Relaxed structures: F-43m DyNiSb(100) on P4/nmm BiOBr(001)

4 cells of DyNiSb(100) on 5 of BiOBr(001), with [01-1] along [120]; the film is strained by −1.4% and −1.4% in the plane and +0.8% along its normal. The learned potential PET-MAD placed the film on the substrate, for up to three pairs of terminations. DFT then relaxed up to 6 Å on each side of the interface, with the rest of the substrate held and the rest of the film rigid, and the same atoms of each slab alone.

The interface (30 Bi, 30 Br, 28 Dy, 28 Ni, 30 O and 28 Sb atoms), relaxed in r2SCAN+rVV10:
174
Lattice="3.9257 7.8514 0 -7.8514 3.9257 0 0 0 60.48" pbc="T T F"
Br -5.892 3.93 7.524
Br -1.967 3.93 7.524
Br 1.959 3.93 7.524
Br -1.967 7.856 7.524
Br 1.959 7.856 7.524
Bi -0.006 1.962 9.117
Bi -3.932 5.888 9.117
Bi -0.006 5.888 9.117
Bi -3.932 9.814 9.117
Bi -0.006 9.814 9.117
O -0.003 0.003 10.358
O -1.966 1.964 10.358
O -3.929 3.929 10.358
O -0.003 3.929 10.358
O -5.891 5.89 10.358
O -1.966 5.89 10.358
O 1.96 5.89 10.358
O -3.928 7.854 10.358
O -0.003 7.854 10.358
O -1.966 9.815 10.358
Bi -5.891 3.929 11.604
Bi -1.965 3.929 11.604
Bi 1.96 3.929 11.604
Bi -1.966 7.854 11.604
Bi 1.96 7.854 11.604
Br -3.926 1.963 13.144
Br 0 1.963 13.144
Br -3.926 5.889 13.144
Br 0 5.889 13.144
Br -3.926 9.814 13.144
Br -5.889 3.926 15.698
Br -1.963 3.926 15.698
Br 1.963 3.926 15.698
Br -1.963 7.851 15.698
Br 1.963 7.851 15.698
Bi -3.926 1.963 17.245
Bi 0 1.963 17.245
Bi -3.926 5.889 17.245
Bi 0 5.889 17.245
Bi -3.926 9.814 17.245
O 0 0 18.494
O -1.963 1.963 18.494
O -3.926 3.926 18.494
O 0 3.926 18.494
O -5.889 5.889 18.494
O -1.963 5.889 18.494
O 1.963 5.889 18.494
O -3.926 7.851 18.494
O 0 7.851 18.494
O -1.963 9.814 18.494
Bi -5.889 3.926 19.743
Bi -1.963 3.926 19.743
Bi 1.963 3.926 19.743
Bi -1.963 7.851 19.743
Bi 1.963 7.851 19.743
Br -3.926 1.963 21.29
Br 0 1.963 21.29
Br -3.926 5.889 21.29
Br 0 5.889 21.29
Br -3.926 9.814 21.29
Br -5.889 3.926 23.844
Br -1.963 3.926 23.844
Br 1.963 3.926 23.844
Br -1.963 7.851 23.844
Br 1.963 7.851 23.844
Bi -3.922 9.81 25.35
Bi -3.916 1.972 25.362
Bi 0.029 1.967 25.374
Bi -3.951 5.893 25.38
Bi -0.008 5.887 25.358
O 0 0.01 26.609
O -1.959 1.988 26.627
O -3.937 3.921 26.644
O 0.013 3.94 26.645
O -5.892 5.888 26.644
O -1.96 5.871 26.626
O 1.98 5.89 26.621
O -3.92 7.84 26.619
O 0.007 7.849 26.618
O -1.974 9.814 26.619
Bi -1.959 3.931 27.826
Bi 1.97 7.843 27.812
Bi -1.966 7.862 27.828
Bi -5.899 3.896 27.856
Bi 1.964 3.967 27.871
Br -0.151 9.722 29.45
Br 0.187 5.971 29.481
Br -3.897 9.81 29.481
Br -0.017 2.121 29.621
Br -3.949 5.748 29.634
Ni -0.063 7.943 31.238
Ni -5.939 5.975 31.263
Dy -0.158 3.077 32.612
Dy -3.869 4.947 32.617
Dy 2.03 6.894 32.626
Dy -2.142 8.986 32.609
Sb -6.867 4.071 32.719
Sb -1.029 6.061 32.744
Sb -5.014 7.878 32.712
Sb -3.002 1.969 32.754
Ni -1.027 1.058 34.27
Ni -4.948 3.023 34.265
Ni 0.919 5.003 34.261
Ni -2.999 6.97 34.266
Sb -0.063 3.039 35.822
Sb -3.963 4.989 35.823
Sb 1.926 6.952 35.823
Sb -2.027 8.927 35.82
Dy -2.997 2.038 35.868
Dy -6.909 4.021 35.856
Dy -1.031 5.99 35.865
Dy -4.969 7.931 35.852
Ni -2.013 4.013 37.419
Ni -5.939 5.976 37.419
Ni -0.05 7.939 37.419
Ni -3.976 9.902 37.419
Sb -2.995 2.051 39.006
Dy -0.05 3.032 39.006
Sb -6.92 4.013 39.006
Dy -3.976 4.995 39.006
Sb -1.032 5.976 39.006
Dy 1.913 6.958 39.006
Sb -4.957 7.939 39.006
Dy -2.013 8.921 39.006
Ni -1.032 1.069 40.592
Ni -4.957 3.032 40.592
Ni 0.931 4.995 40.592
Ni -2.995 6.958 40.592
Dy -2.995 2.051 42.179
Sb -0.05 3.032 42.179
Dy -6.92 4.013 42.179
Sb -3.976 4.995 42.179
Dy -1.032 5.976 42.179
Sb 1.913 6.958 42.179
Dy -4.957 7.939 42.179
Sb -2.013 8.921 42.179
Ni -2.013 4.013 43.765
Ni -5.939 5.976 43.765
Ni -0.05 7.939 43.765
Ni -3.976 9.902 43.765
Sb -2.995 2.051 45.352
Dy -0.05 3.032 45.352
Sb -6.92 4.013 45.352
Dy -3.976 4.995 45.352
Sb -1.032 5.976 45.352
Dy 1.913 6.958 45.352
Sb -4.957 7.939 45.352
Dy -2.013 8.921 45.352
Ni -1.032 1.069 46.938
Ni -4.957 3.032 46.938
Ni 0.931 4.995 46.938
Ni -2.995 6.958 46.938
Dy -2.987 2.05 48.517
Sb -0.045 3.04 48.519
Dy -6.922 4.019 48.517
Sb -3.975 4.99 48.519
Dy -1.033 5.982 48.517
Sb 1.913 6.953 48.519
Dy -4.95 7.938 48.517
Sb -2.008 8.929 48.519
Ni -2.01 4.017 50.091
Ni -5.935 5.978 50.093
Ni -0.047 7.941 50.093
Ni -3.972 9.905 50.091
Sb -2.979 2.051 51.711
Dy -0.007 3.11 51.682
Sb -6.925 4.023 51.712
Dy -4.006 4.927 51.686
Sb -1.037 5.986 51.712
Dy 1.882 6.89 51.686
Sb -4.942 7.94 51.711
Dy -1.97 8.998 51.682
Ni -1.031 1.072 52.92
Ni -2.994 6.96 52.92

The strained slab of F-43m DyNiSb(100) alone (28 Dy, 28 Ni and 28 Sb atoms), relaxed in r2SCAN+rVV10:
84
Lattice="3.9257 7.8514 0 -7.8514 3.9257 0 0 0 34.56" pbc="T T F"
Ni -5.932 5.979 6.606
Ni -0.043 7.942 6.606
Sb -2.989 2.054 7.756
Dy -0.118 3.073 7.794
Sb -6.914 4.018 7.756
Dy -3.897 4.962 7.794
Sb -1.026 5.981 7.756
Dy 1.991 6.925 7.794
Sb -4.952 7.942 7.756
Dy -2.081 8.961 7.794
Ni -1.025 1.073 9.389
Ni -4.951 3.035 9.389
Ni 0.938 4.998 9.389
Ni -2.988 6.961 9.389
Dy -2.992 2.045 10.943
Sb -0.052 3.04 10.94
Dy -6.909 4.027 10.943
Sb -3.96 4.994 10.94
Dy -1.02 5.99 10.943
Sb 1.929 6.957 10.94
Dy -4.955 7.933 10.943
Sb -2.015 8.929 10.94
Ni -2.005 4.017 12.52
Ni -5.931 5.98 12.52
Ni -0.042 7.943 12.52
Ni -3.968 9.905 12.52
Sb -2.986 2.054 14.107
Dy -0.042 3.035 14.107
Sb -6.912 4.017 14.107
Dy -3.968 4.998 14.107
Sb -1.024 5.98 14.107
Dy 1.921 6.961 14.107
Sb -4.949 7.942 14.107
Dy -2.005 8.924 14.107
Ni -1.024 1.073 15.693
Ni -4.949 3.035 15.693
Ni 0.939 4.998 15.693
Ni -2.986 6.961 15.693
Dy -2.986 2.054 17.28
Sb -0.042 3.035 17.28
Dy -6.912 4.017 17.28
Sb -3.968 4.998 17.28
Dy -1.024 5.98 17.28
Sb 1.921 6.961 17.28
Dy -4.949 7.942 17.28
Sb -2.005 8.924 17.28
Ni -2.005 4.017 18.866
Ni -5.931 5.98 18.866
Ni -0.042 7.943 18.866
Ni -3.968 9.905 18.866
Sb -2.986 2.054 20.453
Dy -0.042 3.035 20.453
Sb -6.912 4.017 20.453
Dy -3.968 4.998 20.453
Sb -1.024 5.98 20.453
Dy 1.921 6.961 20.453
Sb -4.949 7.942 20.453
Dy -2.005 8.924 20.453
Ni -1.024 1.073 22.04
Ni -4.949 3.035 22.04
Ni 0.939 4.998 22.04
Ni -2.986 6.961 22.04
Dy -2.979 2.053 23.618
Sb -0.036 3.044 23.62
Dy -6.914 4.022 23.618
Sb -3.967 4.993 23.621
Dy -1.025 5.985 23.618
Sb 1.921 6.956 23.621
Dy -4.942 7.942 23.618
Sb -1.999 8.932 23.62
Ni -2.001 4.02 25.192
Ni -5.927 5.982 25.194
Ni -0.038 7.945 25.194
Ni -3.964 9.909 25.192
Sb -2.971 2.054 26.812
Dy 0.001 3.113 26.783
Sb -6.917 4.026 26.813
Dy -3.998 4.93 26.787
Sb -1.029 5.989 26.813
Dy 1.89 6.893 26.787
Sb -4.934 7.943 26.812
Dy -1.962 9.002 26.783
Ni -1.022 1.075 28.021
Ni -2.985 6.964 28.021
